Relaxed structures from a DFT study of a regular Si-Si bond near the interface of nitrided SiO2 on Si(001)

They can include metastable forms and reference structures, such as a clean host or a free molecule. Learned potentials proposed many of the starting structures, and made any amorphous part.

A periodic cell (H5N9O79Si169, charge +1, net moment 1 μB), relaxed in r2SCAN:
262
Lattice="12.1738 0 0 0 12.1738 0 0.1774 0.0424 29.7856" pbc="T T T"
O 0.747 5.759 0.132
O 4.864 9.841 0.173
O 7.219 2.58 0.317
Si 10.699 11.719 0.323
Si 1.616 0.278 0.357
Si 8.767 3.043 0.547
Si 4.033 5.376 0.542
O 1.293 3.398 0.637
Si 10.77 7.877 0.587
Si 6.362 10.361 0.6
Si 5.781 1.906 0.657
Si 8.488 6.992 0.719
Si 3.413 9.274 0.711
Si 0.078 6.336 1.553
Si 9.797 1.256 1.738
Si 1.414 2.203 1.747
Si 10.941 9.872 1.809
Si 4.857 3.663 1.903
Si 8.612 4.96 1.886
Si 3.756 7.282 1.874
Si 7.349 8.639 1.905
Si 6.104 0.03 2.007
Si 2.419 10.931 1.968
Si 11.647 1.836 3.1
Si 10.56 5.436 3.085
Si 1.838 6.753 3.12
Si 8.029 0.612 3.213
Si 3.084 2.965 3.248
Si 6.741 4.317 3.194
Si 5.555 7.915 3.237
Si 9.165 9.282 3.243
Si 0.593 10.302 3.242
Si 4.241 11.634 3.298
Si 9.857 7.32 4.449
Si 0.036 0.024 4.538
Si 7.378 2.471 4.539
Si 11.057 3.647 4.524
Si 2.431 4.881 4.489
Si 6.149 6.101 4.601
Si 1.253 8.502 4.588
Si 4.9 9.753 4.576
Si 3.7 1.243 4.691
Si 8.579 11.024 4.664
Si 9.21 3.075 5.89
Si 0.663 4.274 5.913
Si 4.271 5.485 5.88
Si 8.025 6.718 5.869
Si 11.601 7.916 5.92
Si 3.085 9.131 5.929
Si 6.724 10.377 5.942
Si 1.838 0.617 5.956
Si 5.575 1.854 5.951
Si 10.429 11.608 5.963
Si 6.14 0.019 7.314
Si 9.804 1.265 7.292
Si 1.262 2.467 7.299
Si 4.915 3.686 7.28
Si 8.601 4.903 7.266
Si 0.048 6.098 7.283
Si 3.692 7.298 7.282
Si 7.376 8.529 7.26
Si 11.019 9.748 7.293
Si 2.472 10.954 7.293
Si 7.984 0.626 8.641
Si 3.094 3.069 8.649
Si 6.752 4.309 8.622
Si 10.408 5.513 8.65
Si 5.537 7.912 8.62
Si 9.183 9.146 8.64
Si 4.3 11.577 8.645
Si 11.619 1.866 8.66
Si 1.87 6.705 8.652
Si 0.669 10.335 8.662
Si 3.683 1.23 9.992
Si 7.366 2.465 9.966
Si 11.029 3.702 10.009
Si 2.507 4.899 10.029
Si 6.151 6.119 10.022
Si 9.787 7.332 10.024
Si 1.261 8.512 10.04
Si 4.902 9.732 9.991
Si 8.577 10.966 10.002
Si 0.06 12.184 9.985
Si 5.528 1.853 11.299
Si 9.191 3.093 11.324
Si 6.73 10.343 11.334
Si 10.421 11.567 11.338
Si 1.871 0.604 11.366
Si 0.682 4.286 11.383
Si 4.327 5.541 11.406
Si 7.971 6.719 11.4
Si 11.6 7.93 11.408
Si 3.085 9.125 11.395
Si 9.838 1.259 12.623
Si 6.081 12.182 12.635
Si 1.309 2.442 12.715
Si 4.986 3.675 12.68
Si 8.586 4.871 12.745
Si 7.34 8.553 12.747
Si 2.423 10.94 12.75
Si 12.217 6.092 12.756
Si 3.712 7.357 12.828
Si 10.996 9.776 12.763
Si 7.958 0.661 13.854
Si 11.648 1.815 14.043
Si 3.189 3.054 14.018
Si 4.269 11.558 14.04
Si 6.771 4.25 14.114
Si 10.416 5.418 14.127
Si 1.828 6.734 14.148
Si 9.157 9.182 14.102
Si 5.566 7.979 14.201
Si 0.611 10.356 14.196
Si 8.525 11.133 15.307
Si 3.756 1.228 15.382
Si 7.409 2.36 15.361
Si 2.523 4.84 15.364
Si 9.789 7.289 15.376
Si 12.185 0.051 15.532
Si 11.042 3.568 15.49
Si 6.166 6.048 15.495
Si 1.178 8.523 15.597
Si 4.96 9.886 15.554
Si 5.754 1.287 16.628
Si 1.865 0.916 16.741
Si 9.366 2.413 16.677
Si 0.881 3.869 16.712
Si 4.17 5.819 16.73
Si 7.931 6.973 16.729
Si 6.616 11.228 16.701
Si 10.112 12.176 16.698
Si 3.185 8.892 16.809
Si 11.377 8.071 16.888
H 10.791 9.44 16.933
O 3.708 7.358 17.019
O 7.252 8.49 17.012
O 1.39 2.405 17.279
H 5.579 1.854 17.991
O 0.726 4.893 17.967
O 2.333 12.15 18.003
O 9.02 3.217 18.107
O 4.228 5.165 18.225
N 9.959 11.34 18.243
N 3.006 9.486 18.448
O 0.413 10.48 18.378
N 7.182 10.803 18.358
Si 7.04 9.098 18.52
Si 1.953 10.796 18.82
Si 8.41 6.685 19.027
O 5.565 8.722 19.023
Si 8.472 11.664 19.103
Si 11.193 7.466 19.245
Si 11.199 10.58 19.21
O 8.193 1.093 19.285
O 8.136 8.281 19.413
Si 8.38 2.696 19.509
Si 0.841 5.223 19.547
O 7.141 5.842 19.546
Si 4.071 8.738 19.614
Si 3.808 5.59 19.743
N 9.95 6.204 19.673
O 0.43 6.792 19.729
O 6.904 3.287 19.882
O 3.706 7.193 19.949
O 2.34 4.975 20.085
N 10.97 9.019 20.05
O 11.881 4.341 20.293
O 1.961 11.032 20.416
O 11.336 11.706 20.391
Si 6.545 4.729 20.546
O 8.76 11.148 20.617
Si 10.363 4.795 20.702
O 4.947 4.923 20.684
N 9.392 3.296 20.796
O 4.049 9.627 20.973
Si 10.087 11.672 21.429
Si 2.917 10.581 21.641
Si 10.74 9.011 21.789
O 7.34 4.987 21.938
O 9.821 0.894 22.099
O 10.481 5.342 22.245
O 9.431 8.182 22.244
Si 9.305 2.399 22.312
O 3.473 11.949 22.293
O 10.488 10.492 22.431
O 12.045 8.465 22.582
O 2.168 9.713 22.767
O 7.84 2.241 23.03
O 5.843 0.509 23.079
O 10.374 3.01 23.344
Si 7.046 5.642 23.386
Si 10.986 4.489 23.533
O 5.449 5.524 23.473
O 7.431 7.208 23.54
Si 4.303 0.324 23.551
O 0.42 4.439 23.602
Si 0.95 9.101 23.612
Si 8.741 8.158 23.72
Si 6.984 1.228 23.982
O 2.895 5.235 24.001
O 3.851 1.778 24.147
O 8.388 9.643 24.298
O 7.79 4.775 24.537
O 7.919 0.073 24.568
Si 4.368 5.428 24.637
O 1.433 7.904 24.585
O 0.365 10.261 24.563
Si 1.569 4.637 24.709
H 9.656 7.523 24.663
O 4.149 11.404 24.738
O 10.375 5.039 24.92
Si 8.731 10.99 25.145
O 10.286 11.445 25.086
O 6.184 1.955 25.235
Si 4.627 2.459 25.429
O 1.87 3.288 25.542
O 4.656 4.081 25.494
O 4.506 6.786 25.505
Si 8.974 4.637 25.638
Si 11.661 10.91 25.735
O 1.095 5.647 25.858
Si 0.895 7.22 25.949
O 5.353 9.388 25.883
Si 4.353 10.651 26.134
O 9.053 3.135 26.245
O 11.497 7.44 26.217
Si 5.257 7.862 26.458
O 0.355 12.048 26.483
O 2.971 10.005 26.709
O 8.358 10.754 26.703
O 6.735 7.358 26.796
N 3.769 2.039 26.891
O 8.708 5.641 26.857
O 11.255 9.881 26.91
Si 2.286 2.927 27.065
O 1.69 7.776 27.23
O 4.854 11.739 27.248
O 9.212 8.19 27.258
Si 10.81 8.399 27.313
O 10.797 1.485 27.482
Si 8.142 7.003 27.48
Si 9.393 2.261 27.572
H 7.265 1.333 27.706
O 1.156 2.015 27.739
Si 2.859 8.738 27.723
Si 12.245 0.84 27.751
N 8.228 1.045 27.838
O 4.292 7.961 27.763
Si 4.207 0.84 28.036
O 2.337 4.239 28.044
Si 8.437 11.547 28.109
O 9.533 3.306 28.827
O 11.348 8.085 28.794
O 9.855 11.333 28.896
O 2.949 0.402 28.968
O 5.34 1.476 29.006
O 7.293 10.851 29.023
O 7.926 6.789 29.058
H 5.126 5.62 29.174
O 2.554 9.188 29.235
N 0.212 0.1 29.341
Si 2.09 4.69 29.596

A periodic cell (H5N9O79Si169, charge +2), relaxed in r2SCAN:
262
Lattice="12.1738 0 0 0 12.1738 0 0.1774 0.0424 29.7856" pbc="T T T"
O 0.75 5.753 0.135
O 4.866 9.839 0.179
Si 1.619 0.271 0.347
O 7.222 2.572 0.327
Si 10.701 11.722 0.315
Si 8.768 3.042 0.541
Si 4.035 5.375 0.534
Si 5.781 1.902 0.65
O 1.3 3.39 0.632
Si 10.774 7.877 0.581
Si 6.365 10.362 0.593
Si 8.49 6.992 0.712
Si 3.413 9.271 0.703
Si 0.08 6.334 1.551
Si 9.8 1.256 1.742
Si 1.417 2.201 1.746
Si 10.94 9.873 1.81
Si 4.859 3.665 1.904
Si 8.611 4.96 1.889
Si 3.756 7.278 1.875
Si 7.351 8.637 1.907
Si 6.104 0.029 2.012
Si 2.42 10.929 1.969
Si 11.65 1.835 3.099
Si 10.56 5.436 3.083
Si 1.837 6.754 3.119
Si 8.03 0.611 3.21
Si 3.088 2.964 3.247
Si 6.742 4.315 3.192
Si 5.555 7.915 3.234
Si 9.165 9.282 3.242
Si 0.592 10.304 3.239
Si 4.241 11.631 3.298
Si 0.035 0.024 4.544
Si 7.376 2.47 4.544
Si 11.058 3.646 4.526
Si 2.429 4.881 4.491
Si 9.857 7.317 4.453
Si 6.149 6.099 4.603
Si 1.252 8.501 4.59
Si 4.902 9.749 4.581
Si 3.697 1.243 4.694
Si 8.578 11.023 4.668
Si 9.212 3.073 5.889
Si 0.663 4.272 5.913
Si 4.271 5.484 5.88
Si 8.024 6.716 5.869
Si 11.6 7.916 5.92
Si 3.082 9.131 5.93
Si 6.724 10.377 5.944
Si 1.837 0.616 5.959
Si 5.575 1.85 5.952
Si 10.428 11.606 5.964
Si 6.138 0.018 7.32
Si 9.802 1.264 7.297
Si 1.259 2.465 7.304
Si 4.912 3.683 7.281
Si 8.599 4.899 7.269
Si 0.047 6.097 7.286
Si 3.691 7.297 7.284
Si 7.376 8.526 7.264
Si 11.018 9.746 7.298
Si 2.471 10.953 7.297
Si 7.982 0.625 8.643
Si 6.752 4.306 8.622
Si 5.535 7.912 8.62
Si 9.181 9.144 8.643
Si 4.298 11.575 8.648
Si 11.617 1.864 8.663
Si 3.093 3.067 8.65
Si 10.406 5.512 8.65
Si 1.869 6.703 8.653
Si 0.666 10.333 8.664
Si 3.681 1.227 9.995
Si 7.363 2.462 9.97
Si 11.026 3.699 10.012
Si 2.506 4.897 10.031
Si 6.149 6.117 10.02
Si 9.786 7.33 10.027
Si 1.26 8.511 10.041
Si 4.9 9.731 9.994
Si 8.575 10.965 10.005
Si 0.059 12.182 9.99
Si 5.526 1.851 11.301
Si 9.189 3.091 11.326
Si 6.726 10.342 11.335
Si 10.417 11.565 11.34
Si 1.87 0.602 11.368
Si 0.683 4.283 11.384
Si 4.328 5.54 11.405
Si 7.968 6.716 11.4
Si 11.598 7.929 11.41
Si 3.082 9.124 11.396
Si 9.835 1.256 12.627
Si 6.079 12.181 12.637
Si 1.306 2.439 12.716
Si 4.985 3.673 12.678
Si 8.584 4.87 12.744
Si 7.34 8.552 12.745
Si 12.215 6.089 12.754
Si 3.712 7.355 12.825
Si 10.996 9.774 12.765
Si 2.421 10.939 12.752
Si 7.954 0.66 13.856
Si 11.648 1.813 14.046
Si 3.191 3.05 14.019
Si 4.266 11.557 14.041
Si 6.771 4.248 14.116
Si 10.415 5.416 14.129
Si 9.151 9.181 14.106
Si 1.829 6.733 14.15
Si 5.562 7.978 14.203
Si 0.608 10.355 14.199
Si 8.524 11.132 15.309
Si 3.757 1.226 15.386
Si 7.41 2.358 15.363
Si 2.524 4.837 15.357
Si 9.792 7.288 15.373
Si 12.184 0.049 15.535
Si 11.041 3.567 15.489
Si 6.17 6.05 15.489
Si 1.174 8.521 15.594
Si 4.962 9.887 15.554
Si 5.755 1.29 16.634
Si 1.865 0.913 16.745
Si 9.368 2.412 16.683
Si 0.885 3.868 16.717
Si 4.17 5.818 16.734
Si 7.933 6.976 16.735
Si 6.612 11.23 16.709
Si 10.11 12.173 16.703
Si 3.182 8.892 16.812
Si 11.375 8.072 16.893
H 10.789 9.441 16.924
O 3.707 7.357 17.004
O 7.258 8.493 17.009
O 1.389 2.403 17.278
H 5.577 1.863 17.994
O 0.731 4.897 17.963
O 2.333 12.145 18.003
O 9.018 3.219 18.106
O 4.223 5.163 18.223
N 9.957 11.334 18.244
N 3.004 9.483 18.446
O 0.411 10.478 18.376
N 7.182 10.803 18.358
Si 7.039 9.098 18.521
Si 1.95 10.793 18.823
Si 8.409 6.684 19.034
O 5.56 8.719 19.009
Si 8.473 11.664 19.107
Si 11.199 10.578 19.215
O 8.195 1.093 19.277
Si 11.191 7.465 19.253
O 8.131 8.28 19.416
Si 8.379 2.695 19.512
Si 0.841 5.222 19.547
O 7.139 5.836 19.538
Si 4.071 8.736 19.616
Si 3.806 5.587 19.746
N 9.949 6.204 19.674
O 0.431 6.791 19.728
O 6.903 3.284 19.881
O 3.706 7.191 19.944
O 2.34 4.972 20.085
N 10.969 9.018 20.052
O 11.879 4.337 20.284
O 1.959 11.026 20.417
O 11.335 11.706 20.391
Si 6.545 4.726 20.546
O 8.76 11.149 20.619
Si 10.363 4.791 20.702
O 4.948 4.92 20.682
N 9.393 3.294 20.795
O 4.052 9.628 20.97
Si 10.089 11.673 21.433
Si 2.919 10.581 21.643
Si 10.742 9.011 21.794
O 7.343 4.992 21.934
O 9.823 0.895 22.101
O 10.486 5.341 22.241
O 9.434 8.179 22.247
Si 9.305 2.4 22.314
O 3.474 11.95 22.289
O 10.49 10.492 22.433
O 12.05 8.465 22.58
O 2.175 9.71 22.768
O 7.838 2.242 23.027
O 5.845 0.506 23.079
O 10.372 3.013 23.345
Si 7.046 5.644 23.384
Si 4.304 0.325 23.548
Si 10.99 4.489 23.531
O 5.45 5.519 23.471
O 7.427 7.211 23.537
O 0.424 4.435 23.597
Si 0.955 9.098 23.612
Si 8.738 8.158 23.72
Si 6.986 1.228 23.98
O 2.897 5.234 24.001
O 3.855 1.781 24.143
O 8.387 9.644 24.295
O 7.795 4.778 24.534
O 7.924 0.077 24.568
Si 4.37 5.426 24.636
O 1.438 7.901 24.585
O 0.368 10.256 24.565
Si 1.57 4.635 24.706
H 9.648 7.523 24.669
O 4.146 11.407 24.736
O 10.38 5.044 24.918
Si 8.731 10.989 25.141
O 10.288 11.442 25.089
O 6.188 1.953 25.237
Si 4.631 2.459 25.425
O 1.869 3.284 25.54
O 4.658 4.08 25.496
O 4.511 6.784 25.506
Si 8.979 4.642 25.632
Si 11.664 10.908 25.733
O 1.092 5.642 25.856
Si 0.897 7.216 25.946
O 5.353 9.387 25.878
Si 4.353 10.65 26.129
O 9.058 3.14 26.241
O 11.5 7.442 26.216
Si 5.26 7.862 26.454
O 0.358 12.049 26.48
O 2.971 10.006 26.708
O 8.354 10.753 26.7
O 6.739 7.363 26.796
N 3.772 2.037 26.888
O 8.714 5.643 26.855
O 11.26 9.885 26.916
Si 2.29 2.925 27.059
O 1.693 7.769 27.229
O 4.858 11.735 27.247
O 9.217 8.193 27.269
Si 10.816 8.401 27.311
O 10.803 1.491 27.49
Si 8.145 7.005 27.476
H 7.274 1.327 27.63
Si 9.396 2.264 27.563
Si 12.249 0.842 27.744
O 1.165 2.013 27.744
Si 2.862 8.735 27.716
N 8.228 1.05 27.826
O 4.296 7.963 27.763
Si 4.208 0.836 28.028
O 2.34 4.239 28.04
Si 8.436 11.552 28.1
O 9.532 3.307 28.825
O 11.357 8.088 28.795
O 9.851 11.344 28.896
O 2.953 0.393 28.966
O 5.336 1.472 29.008
O 7.295 10.857 29.023
O 7.926 6.785 29.056
H 5.134 5.621 29.173
O 2.555 9.185 29.232
N 0.216 0.099 29.341
Si 2.092 4.685 29.588
